Relaxed structures from a DFT study of interstitial O in a stack of monoclinic HfO2(001) between Ti3AlC(001) electrodes

They can include metastable forms and reference structures, such as a clean host or a free molecule. Learned potentials proposed many of the starting structures, and made any amorphous part.

A periodic cell (Al24C16Hf60O121Ti56, net moment 0.3 μB), relaxed in r2SCAN:
277
Lattice="11.465 0 0 0.1213 11.555 0 -0.1703 -0.0264 27.0617" pbc="T T T"
Ti 2.658 6.078 0.018
Al 8.39 8.808 0.009
Al 11.019 0.064 0.136
Al 8.326 3.13 0.229
Al 5.479 5.821 0.228
Al 2.607 8.787 0.18
Ti 3.951 1.595 1.833
Ti 6.923 10.248 1.787
C 2.499 0.139 1.949
Ti 1.123 1.61 1.876
Ti 1.162 4.447 1.873
Ti 9.754 7.343 1.914
C 8.251 0.135 1.976
Ti 6.79 1.542 2.015
Ti 3.965 4.421 2.034
Ti 1.098 7.277 2.026
Ti 6.943 7.395 1.991
C 5.476 8.8 1.997
C 11.208 8.793 2.019
Ti 9.75 10.205 1.997
Ti 4.104 10.287 1.986
Ti 9.696 1.592 2.109
C 5.417 3.018 2.091
C 11.15 3.028 2.068
Ti 9.794 4.53 2.121
C 2.588 5.906 2.096
C 8.319 5.909 2.075
Ti 4.043 7.337 2.13
Ti 1.191 10.231 2.064
Ti 6.874 4.468 2.235
Ti 8.145 0.044 4.082
Al 5.372 0.128 4.11
Al 11.117 0.14 4.083
Ti 2.585 0.236 4.063
Al 2.55 3.01 4.13
Ti 11.122 8.694 4.115
Al 2.611 8.784 4.104
Al 8.334 8.789 4.119
Ti 5.569 8.886 4.096
Ti 5.321 2.918 4.177
Al 8.286 3.004 4.161
Ti 11.268 3.078 4.155
Ti 2.488 5.795 4.175
Al 5.442 5.913 4.174
Al 11.179 5.902 4.18
Ti 8.382 6 4.21
Ti 1.175 10.234 6.04
Ti 9.698 1.551 6.122
C 2.507 0.125 6.16
C 8.243 0.117 6.17
C 11.134 3.008 6.248
Ti 6.881 4.439 6.194
Ti 4.017 7.354 6.155
C 5.469 8.792 6.175
C 11.194 8.788 6.22
Ti 9.748 10.2 6.159
Ti 4.1 10.288 6.204
Ti 6.763 1.488 6.283
Ti 1.129 1.603 6.269
C 5.424 3 6.279
Ti 3.961 4.427 6.277
Ti 9.772 4.503 6.272
C 2.574 5.907 6.286
Ti 1.096 7.297 6.289
Ti 6.93 7.383 6.292
Ti 3.951 1.563 6.386
C 8.3 5.909 6.381
Ti 9.733 7.369 6.417
Ti 6.922 10.221 6.364
Ti 1.139 4.442 6.45
Al 2.596 8.891 8.028
Al 11.063 0.05 8.062
Al 8.311 2.934 8.067
Al 5.437 5.877 8.112
Ti 2.288 0 8.265
Al 5.326 0.076 8.348
Ti 8.313 0.19 8.284
Al 2.613 3.069 8.29
Al 11.127 5.872 8.268
Ti 5.413 8.622 8.258
Ti 11.347 8.978 8.344
Ti 11.127 2.759 8.376
Ti 5.369 3.209 8.356
Ti 2.686 6.164 8.434
Al 8.434 8.956 8.414
Ti 8.32 5.531 8.547
O 3.579 3.213 9.913
O 10.298 5.846 9.945
O 2.454 0.726 10.014
O 8.026 0.915 10.149
O 5.752 8.274 10.131
O 0.234 2.369 10.34
O 11.278 8.592 10.262
O 5.268 11.479 10.295
O 7.577 4.81 10.529
O 2.572 6.727 10.455
Hf 6.401 6.422 10.882
Hf 1.806 8.529 10.877
Hf 4.034 1.55 11.018
Hf 10.922 4.115 10.958
Hf 7.758 2.821 11.112
Hf 8.82 10.916 11.096
Hf 0.832 0.632 11.242
Hf 3.186 4.933 11.212
Hf 10.129 7.358 11.35
Hf 5.418 9.77 11.377
O 5.81 2.504 11.487
O 8.111 7.245 11.625
O 10.38 0.101 11.724
O 1.208 4.685 11.694
O 3.476 9.406 11.668
O 5.08 5.365 12.086
O 9.608 3.085 12.161
O 7.333 10.039 12.236
O 2.724 0.757 12.434
O 0.55 7.598 12.401
O 3.522 3.16 12.545
O 1.224 10.166 12.464
O 8.086 0.907 12.648
O 10.38 5.581 12.577
O 5.825 7.843 12.636
O 9.693 8.755 12.889
O 0.463 1.645 13.049
O 7.374 3.824 13.065
O 2.854 6.039 13.129
O 5.085 10.823 13.168
Hf 5.4 3.535 13.442
Hf 9.943 1.225 13.523
Hf 0.853 5.819 13.547
Hf 7.698 8.181 13.488
Hf 3.059 10.452 13.523
Hf 9.068 4.537 13.895
Hf 4.521 6.838 13.914
Hf 11.458 9.167 13.891
Hf 6.879 11.501 13.937
Hf 2.218 2.217 13.977
O 5.78 1.719 14.244
O 1.267 3.993 14.325
O 8.201 6.376 14.265
O 3.55 8.608 14.272
O 10.551 10.991 14.324
O 5.445 5.142 14.827
O 9.986 2.863 14.859
O 0.891 7.454 14.932
O 7.774 9.793 14.864
O 3.084 0.5 14.967
O 8.453 0.794 15.197
O 3.878 3.102 15.168
O 10.797 5.407 15.172
O 6.243 7.728 15.186
O 1.634 10.026 15.151
O 8.06 4.252 15.729
O 10.341 8.81 15.669
O 1.135 1.901 15.782
O 3.555 6.56 15.805
O 5.896 11.21 15.804
Hf 4.763 1.414 16.138
Hf 0.205 3.722 16.139
Hf 7.117 6.047 16.126
Hf 2.554 8.327 16.138
Hf 9.46 10.651 16.122
Hf 8.515 2.43 16.547
Hf 10.86 7.033 16.547
Hf 1.615 0.09 16.582
Hf 3.955 4.713 16.552
Hf 6.294 9.353 16.551
O 6.504 2.169 16.887
O 1.945 4.456 16.899
O 8.847 6.707 16.943
O 4.282 9.104 16.884
O 11.192 11.323 16.929
O 3.518 0.386 17.546
O 10.405 2.688 17.501
O 5.855 5.016 17.509
O 1.29 7.307 17.523
O 8.194 9.625 17.507
O 8.798 0.543 17.777
O 4.232 2.842 17.772
O 11.141 5.159 17.802
O 6.58 7.475 17.792
O 2.023 9.769 17.799
O 1.243 1.072 18.422
O 8.145 3.459 18.385
O 3.593 5.667 18.434
O 10.485 8.072 18.361
O 5.92 10.318 18.409
Hf 10.687 0.805 18.749
Hf 6.133 3.146 18.743
Hf 1.579 5.419 18.767
Hf 8.473 7.752 18.767
Hf 3.918 10.062 18.772
Hf 2.986 1.81 19.189
Hf 9.874 4.148 19.197
Hf 5.315 6.458 19.196
Hf 0.757 8.737 19.174
Hf 7.656 11.066 19.166
O 6.592 1.321 19.514
O 1.98 3.567 19.513
O 4.312 8.221 19.524
O 11.275 10.536 19.55
O 9.013 5.992 19.661
O 3.868 0.117 20.146
O 10.751 2.437 20.103
O 1.645 7.053 20.115
O 8.54 9.376 20.135
O 6.245 4.762 20.179
O 9.213 0.379 20.381
O 4.669 2.731 20.354
O 0.1 4.966 20.438
O 6.985 7.327 20.39
O 2.413 9.635 20.477
O 8.816 3.836 21.018
O 11.135 8.41 21.008
O 6.606 10.785 20.979
O 1.977 1.506 21.082
O 4.312 6.172 21.056
Hf 5.513 0.998 21.337
Hf 0.994 3.279 21.383
Hf 3.31 7.94 21.418
Hf 10.244 10.247 21.366
Hf 7.902 5.656 21.463
Hf 9.255 2 21.758
Hf 4.827 4.335 21.808
Hf 0.143 6.622 21.779
Hf 7.026 8.956 21.792
Hf 2.446 11.224 21.891
O 2.791 3.985 22.126
O 7.263 1.609 22.225
O 5.011 8.716 22.176
O 0.471 10.972 22.213
O 9.679 6.129 22.452
O 11.12 2.289 22.657
O 1.984 6.913 22.693
O 8.984 9.211 22.733
O 4.21 0.041 22.77
O 4.994 2.453 22.893
O 6.67 4.619 22.866
O 7.329 7.19 22.94
O 9.555 0.135 22.969
O 0.525 4.716 23.098
O 2.757 9.349 23.192
O 8.83 3.054 23.607
O 6.625 10.098 23.579
O 4.428 5.399 23.675
O 1.912 0.671 23.85
Hf 2.476 4.99 23.93
Hf 9.403 7.509 24.042
Hf 4.661 9.769 24.043
Hf -0.099 0.345 24.14
Hf 6.891 2.564 24.074
Hf 10.533 3.779 24.216
Hf 3.698 1.599 24.318
Hf 8.425 10.713 24.284
Hf 6.17 6.247 24.435
Hf 1.239 8.199 24.363
O 0.291 9.944 24.751
O 7.358 0.799 24.948
O 5.318 8.048 24.906
O 2.608 3.274 24.999
O 8.227 6.155 25.062
O 11.209 2.238 25.182
O 2.084 6.439 25.217
O 5.264 2.464 25.308
O 8.679 8.973 25.317
O 10.96 7.343 25.441
O 4.306 11.452 25.397
O 9.771 0.017 25.625
Ti 8.161 0.474 26.936
Al 2.43 3.061 26.931
Al 10.954 5.889 26.908
Ti 5.211 8.488 26.938
Ti 2.554 11.41 26.916
Al 5.191 0.067 27.015
Ti 10.906 3.045 27.002
Ti 7.999 5.728 26.976
Ti 11.138 8.736 26.967
Ti 5.481 3.13 27.058

A periodic cell (Al24C16Hf60O120Ti56, net moment 0.4 μB), relaxed in r2SCAN:
276
Lattice="11.465 0 0 0.1213 11.555 0 -0.1703 -0.0264 27.0617" pbc="T T T"
Al 11.112 0.029 0.047
Ti 2.631 6.099 0.037
Al 8.427 8.828 0.015
Al 8.32 3.11 0.218
Al 5.483 5.809 0.216
Al 2.605 8.808 0.209
Ti 3.945 1.599 1.842
Ti 6.932 10.232 1.788
Ti 1.105 1.592 1.871
Ti 1.161 4.435 1.886
Ti 9.756 7.346 1.94
C 2.506 0.138 1.951
C 8.252 0.123 1.98
Ti 6.784 1.524 2
Ti 3.973 4.423 2.031
Ti 6.941 7.38 1.981
C 5.476 8.789 1.985
C 11.218 8.793 2.039
Ti 9.781 10.228 1.969
Ti 4.11 10.285 1.998
Ti 9.699 1.582 2.075
C 5.419 3.008 2.089
C 11.148 3.018 2.051
Ti 9.787 4.516 2.136
C 2.587 5.897 2.107
C 8.32 5.906 2.069
Ti 1.101 7.275 2.078
Ti 4.042 7.333 2.138
Ti 1.207 10.223 2.123
Ti 6.88 4.457 2.225
Ti 8.157 0.041 4.081
Al 5.382 0.12 4.111
Al 11.113 0.144 4.088
Ti 2.59 0.236 4.069
Al 2.55 3.007 4.13
Ti 11.266 3.064 4.147
Ti 11.117 8.701 4.128
Al 2.624 8.778 4.118
Al 8.337 8.791 4.114
Ti 5.579 8.875 4.095
Ti 5.322 2.912 4.174
Al 8.286 2.993 4.157
Ti 2.498 5.785 4.184
Al 5.447 5.903 4.173
Al 11.179 5.894 4.184
Ti 8.377 6 4.208
Ti 1.177 10.232 6.037
Ti 9.697 1.55 6.129
C 2.511 0.122 6.162
C 8.246 0.112 6.172
C 11.136 3.005 6.244
Ti 6.884 4.434 6.194
Ti 4.022 7.349 6.157
C 5.474 8.788 6.176
C 11.196 8.784 6.228
Ti 9.749 10.197 6.173
Ti 4.108 10.287 6.205
Ti 6.765 1.481 6.287
Ti 1.131 1.601 6.271
C 5.427 2.995 6.273
Ti 3.965 4.422 6.28
Ti 9.774 4.5 6.269
C 2.577 5.902 6.291
Ti 1.099 7.293 6.288
Ti 6.932 7.377 6.296
Ti 3.954 1.56 6.39
C 8.302 5.905 6.379
Ti 9.733 7.367 6.42
Ti 6.929 10.213 6.371
Ti 1.142 4.436 6.453
Al 2.601 8.888 8.028
Al 11.068 0.049 8.067
Al 8.312 2.934 8.069
Al 5.438 5.872 8.117
Ti 2.294 -0.003 8.267
Ti 8.313 0.191 8.29
Al 2.616 3.068 8.293
Al 11.127 5.869 8.27
Ti 5.414 8.617 8.261
Ti 11.355 8.976 8.347
Al 5.33 0.073 8.35
Ti 11.128 2.761 8.375
Ti 5.375 3.201 8.353
Ti 2.685 6.163 8.436
Al 8.439 8.95 8.428
Ti 8.318 5.531 8.545
O 3.579 3.212 9.918
O 10.307 5.85 9.95
O 2.459 0.724 10.016
O 5.755 8.274 10.137
O 8.03 0.908 10.157
O 0.237 2.373 10.338
O 11.287 8.598 10.267
O 5.269 11.479 10.297
O 7.579 4.812 10.524
O 2.569 6.725 10.457
Hf 6.405 6.422 10.886
Hf 1.812 8.529 10.88
Hf 4.037 1.551 11.021
Hf 10.927 4.118 10.96
Hf 7.76 2.821 11.108
Hf 8.827 10.907 11.102
Hf 0.834 0.637 11.239
Hf 3.188 4.934 11.214
Hf 10.129 7.366 11.348
Hf 5.42 9.772 11.379
O 5.812 2.503 11.492
O 8.113 7.239 11.64
O 10.385 0.099 11.73
O 1.211 4.686 11.702
O 3.479 9.403 11.678
O 5.081 5.367 12.086
O 9.606 3.088 12.155
O 7.331 10.042 12.24
O 2.723 0.76 12.435
O 0.548 7.602 12.407
O 3.525 3.163 12.549
O 1.228 10.169 12.473
O 10.382 5.585 12.58
O 5.827 7.847 12.646
O 8.091 0.908 12.654
O 9.693 8.775 12.881
O 0.463 1.66 13.04
O 7.373 3.835 13.06
O 2.855 6.05 13.132
O 5.084 10.832 13.168
Hf 5.402 3.54 13.443
Hf 9.948 1.229 13.522
Hf 7.701 8.187 13.493
Hf 3.061 10.454 13.529
Hf 0.854 5.825 13.551
Hf 9.066 4.544 13.89
Hf 4.52 6.844 13.92
Hf 11.458 9.171 13.894
Hf 6.88 11.505 13.938
Hf 2.216 2.219 13.975
O 5.784 1.726 14.249
O 1.274 4 14.332
O 8.209 6.387 14.279
O 3.557 8.617 14.289
O 10.566 11.003 14.34
O 9.981 2.873 14.85
O 5.442 5.148 14.829
O 0.893 7.462 14.941
O 7.774 9.8 14.868
O 3.081 0.506 14.968
O 8.456 0.795 15.201
O 3.876 3.105 15.171
O 10.801 5.413 15.181
O 6.246 7.732 15.2
O 1.636 10.025 15.166
O 8.052 4.256 15.72
O 10.327 8.807 15.66
O 1.116 1.893 15.768
O 3.549 6.563 15.811
O 5.89 11.211 15.805
Hf 4.759 1.417 16.138
Hf 0.209 3.726 16.138
Hf 7.124 6.053 16.133
Hf 9.461 10.653 16.125
Hf 2.556 8.332 16.154
Hf 8.512 2.437 16.535
Hf 1.612 0.093 16.585
Hf 3.951 4.716 16.552
Hf 10.865 7.045 16.553
Hf 6.292 9.361 16.559
O 6.502 2.166 16.89
O 1.943 4.452 16.914
O 4.284 9.104 16.903
O 8.855 6.705 16.964
O 11.193 11.291 16.966
O 3.51 0.387 17.544
O 10.395 2.697 17.483
O 5.848 5.024 17.507
O 1.289 7.313 17.538
O 8.191 9.635 17.513
O 8.801 0.551 17.783
O 4.23 2.844 17.772
O 11.147 5.171 17.812
O 6.588 7.481 17.809
O 2.028 9.775 17.833
O 1.233 1.107 18.397
O 8.137 3.487 18.36
O 3.59 5.675 18.44
O 10.486 8.12 18.354
O 5.923 10.326 18.42
Hf 6.13 3.145 18.737
Hf 10.688 0.816 18.754
Hf 1.579 5.426 18.78
Hf 8.48 7.771 18.779
Hf 3.921 10.067 18.793
Hf 2.977 1.806 19.184
Hf 9.858 4.169 19.173
Hf 5.317 6.458 19.194
Hf 0.749 8.747 19.206
Hf 7.663 11.074 19.173
O 6.599 1.33 19.523
O 1.974 3.572 19.53
O 4.312 8.221 19.54
O 11.35 10.588 19.642
O 9.031 6.022 19.683
O 3.879 0.134 20.131
O 10.736 2.484 20.062
O 1.632 7.066 20.136
O 8.543 9.391 20.142
O 6.243 4.764 20.167
O 4.655 2.733 20.348
O 9.229 0.387 20.379
O 6.984 7.33 20.416
O 0.107 5.002 20.468
O 2.425 9.636 20.547
O 1.918 1.458 21.049
O 8.772 3.839 20.968
O 11.105 8.396 21.007
O 6.606 10.788 20.995
O 4.315 6.157 21.055
Hf 5.494 0.993 21.33
Hf 0.961 3.27 21.375
Hf 7.89 5.641 21.445
Hf 3.346 7.93 21.436
Hf 10.272 10.27 21.413
Hf 9.23 2.029 21.739
Hf 4.809 4.318 21.801
Hf 0.189 6.622 21.827
Hf 7.042 8.973 21.802
Hf 2.392 11.233 21.951
O 2.76 3.925 22.146
O 7.256 1.617 22.212
O 5.035 8.709 22.201
O 11.13 2.183 22.538
O 9.687 5.971 22.518
O 0.461 10.841 22.459
O 2.052 6.844 22.674
O 8.993 9.22 22.735
O 4.181 0.02 22.767
O 6.643 4.628 22.834
O 5.001 2.433 22.879
O 9.529 0.196 22.957
O 7.381 7.19 22.98
O 0.472 4.711 23.158
O 2.797 9.327 23.302
O 8.831 3.121 23.579
O 11.272 7.764 23.607
O 6.686 10.074 23.623
O 4.397 5.314 23.676
O 1.89 0.79 23.822
Hf 2.428 4.894 23.939
Hf 9.271 7.416 24.047
Hf 11.316 0.813 24.099
Hf 6.925 2.535 24.065
Hf 4.729 9.774 24.102
Hf 3.729 1.598 24.312
Hf 10.221 4.332 24.327
Hf 8.505 10.694 24.302
Hf 6.111 6.164 24.43
Hf 1.545 8.182 24.524
O 7.441 0.799 24.931
O 5.321 7.978 24.872
O 2.624 3.229 25.043
O 8.209 5.914 24.976
O 11.096 2.646 25.051
O 2.225 6.429 25.181
O 5.295 2.469 25.29
O 8.936 8.925 25.362
O 4.315 11.474 25.381
O 9.95 0.009 25.499
Ti 8.172 0.417 26.926
Ti 5.205 8.499 26.901
Ti 2.449 11.403 26.901
Al 5.147 0.037 27.017
Ti 10.888 3.038 26.972
Al 2.431 3.055 26.951
Ti 8.048 5.703 26.97
Al 10.933 5.842 26.972
Ti 11.125 8.745 27.007
Ti 5.474 3.115 27.055
